Relaxed surfaces of GaVF5 (C2/c)

Miller indices refer to the conventional cell with roughly a = 7.2 Å, b = 7.4 Å, c = 7.0 Å, beta = 119.8°. A slab's termination, or an adsorbate's site, needn't be the most stable one. Unless it was free, the lattice is the bulk crystal's, which may come from another functional.

A (001) slab with H added as an adsorbate (40 F, 8 Ga, 1 H and 8 V atoms, net moment 23 μB), relaxed in r2SCAN with the first 29 atoms held:
57
Lattice="7.2567 0 0 0 7.5413 0 0 0 27.0525" pbc="T T F"
F 3.172 7.263 6.236
F 7.185 7.455 6.755
F 3.463 3.785 6.97
F 5.578 5.33 6.995
F 1.733 1.799 7.079
F 5.269 1.942 7.378
Ga 1.719 7.493 7.376
V 5.144 7.374 7.472
Ga 5.158 3.716 7.691
V 1.619 3.67 7.79
F 1.549 5.686 7.792
F 6.876 3.597 8.587
F 3.353 7.484 8.628
F 0.964 0.495 9.091
F 4.523 4.409 9.271
F 5.617 7.411 9.65
F 1.883 3.635 9.87
F 3.956 2.095 10.331
F 0.304 5.757 10.384
Ga 0.024 0.028 10.602
V 3.63 0.08 10.665
Ga 3.582 3.849 10.808
V 7.187 3.806 10.786
F 6.909 1.806 10.953
F 3.264 5.64 11.051
F 1.667 0.218 11.637
F 5.258 4 11.742
F 6.38 7.043 12.192
F 2.762 3.272 12.361
F 3.878 0.218 12.811
F 0.217 3.981 12.903
F 5.858 1.871 13.504
F 2.216 5.583 13.602
V 1.932 0.041 13.779
Ga 5.558 0.072 13.757
Ga 1.858 3.803 13.926
V 5.517 3.85 13.89
F 1.598 1.995 14.171
F 5.187 5.852 14.21
F 7.225 7.442 14.71
F 3.523 3.679 14.905
F 4.556 0.631 15.259
F 0.89 4.241 15.421
F 5.769 3.701 15.956
F 2.228 7.432 15.996
F 0.405 1.956 16.746
Ga 3.962 0.07 16.905
V 0.36 0.048 16.952
V 3.911 3.738 17.022
Ga 0.164 3.811 17.147
F 0.06 5.727 17.193
F 3.918 5.835 17.202
F 3.564 1.725 17.502
F 5.703 0.198 17.557
F 1.93 3.871 17.763
H 1.19 0.158 18.369
F 6.132 3.625 18.387

A (001) slab with H added as an adsorbate (40 F, 8 Ga, 1 H and 8 V atoms, net moment 23 μB), relaxed in r2SCAN with the first 29 atoms held:
57
Lattice="7.2567 0 0 0 7.5413 0 0 0 27.0525" pbc="T T F"
F 3.172 7.263 6.236
F 7.185 7.455 6.755
F 3.463 3.785 6.97
F 5.578 5.33 6.995
F 1.733 1.799 7.079
F 5.269 1.942 7.378
Ga 1.719 7.493 7.376
V 5.144 7.374 7.472
Ga 5.158 3.716 7.691
V 1.619 3.67 7.79
F 1.549 5.686 7.792
F 6.876 3.597 8.587
F 3.353 7.484 8.628
F 0.964 0.495 9.091
F 4.523 4.409 9.271
F 5.617 7.411 9.65
F 1.883 3.635 9.87
F 3.956 2.095 10.331
F 0.304 5.757 10.384
Ga 0.024 0.028 10.602
V 3.63 0.08 10.665
Ga 3.582 3.849 10.808
V 7.187 3.806 10.786
F 6.909 1.806 10.953
F 3.264 5.64 11.051
F 1.667 0.218 11.637
F 5.258 4 11.742
F 6.38 7.043 12.192
F 2.762 3.272 12.361
F 3.885 0.184 12.827
F 0.198 3.96 12.899
F 5.841 1.84 13.529
F 2.123 5.565 13.608
V 1.949 0.021 13.765
Ga 5.563 0.045 13.762
Ga 1.825 3.776 13.931
V 5.529 3.82 13.912
F 1.549 1.965 14.062
F 5.242 5.824 14.232
F 0.013 7.38 14.68
F 3.569 3.815 14.786
F 4.625 0.526 15.329
F 0.811 4.098 15.445
H 2.689 2.343 16.048
F 5.624 3.501 16.034
F 2.258 7.318 15.994
F 0.282 1.751 16.703
V 3.679 3.3 16.845
V 0.253 7.276 16.763
Ga 3.964 7.282 16.87
F 3.714 5.471 17.055
Ga 0.149 3.543 17.212
F 0.267 5.409 17.45
F 5.653 7.172 17.558
F 3.768 1.375 17.705
F 1.967 3.497 17.844
F 6.234 3.297 18.523

A (001) slab (40 F, 8 Ga and 8 V atoms, net moment 24 μB), relaxed in r2SCAN with the first 29 atoms held:
56
Lattice="7.2567 0 0 0 7.5413 0 0 0 27.0525" pbc="T T F"
F 3.172 7.263 6.236
F 7.185 7.455 6.755
F 3.463 3.785 6.97
F 5.578 5.33 6.995
F 1.733 1.799 7.079
F 5.269 1.942 7.378
Ga 1.719 7.493 7.376
V 5.144 7.374 7.472
Ga 5.158 3.716 7.691
V 1.619 3.67 7.79
F 1.549 5.686 7.792
F 6.876 3.597 8.587
F 3.353 7.484 8.628
F 0.964 0.495 9.091
F 4.523 4.409 9.271
F 5.617 7.411 9.65
F 1.883 3.635 9.87
F 3.956 2.095 10.331
F 0.304 5.757 10.384
Ga 0.024 0.028 10.602
V 3.63 0.08 10.665
Ga 3.582 3.849 10.808
V 7.187 3.806 10.786
F 6.909 1.806 10.953
F 3.264 5.64 11.051
F 1.667 0.218 11.637
F 5.258 4 11.742
F 6.38 7.043 12.192
F 2.762 3.272 12.361
F 3.884 0.229 12.811
F 0.218 3.989 12.915
F 5.877 1.869 13.502
F 2.235 5.574 13.6
Ga 5.56 0.078 13.745
V 1.955 0.033 13.768
V 5.513 3.852 13.888
Ga 1.86 3.797 13.951
F 1.583 1.984 14.166
F 5.187 5.866 14.222
F 0.002 7.406 14.683
F 3.524 3.639 14.906
F 4.62 0.638 15.282
F 0.918 4.265 15.46
F 5.787 3.712 15.925
F 2.269 7.364 15.965
F 0.344 1.916 16.754
V 0.268 7.441 16.764
Ga 3.985 7.487 16.862
V 3.986 3.602 17.068
Ga 0.165 3.721 17.178
F 3.879 5.713 17.178
F 0.151 5.57 17.47
F 5.68 0.02 17.583
F 3.559 1.56 17.555
F 1.957 3.687 17.795
F 5.98 3.485 18.322
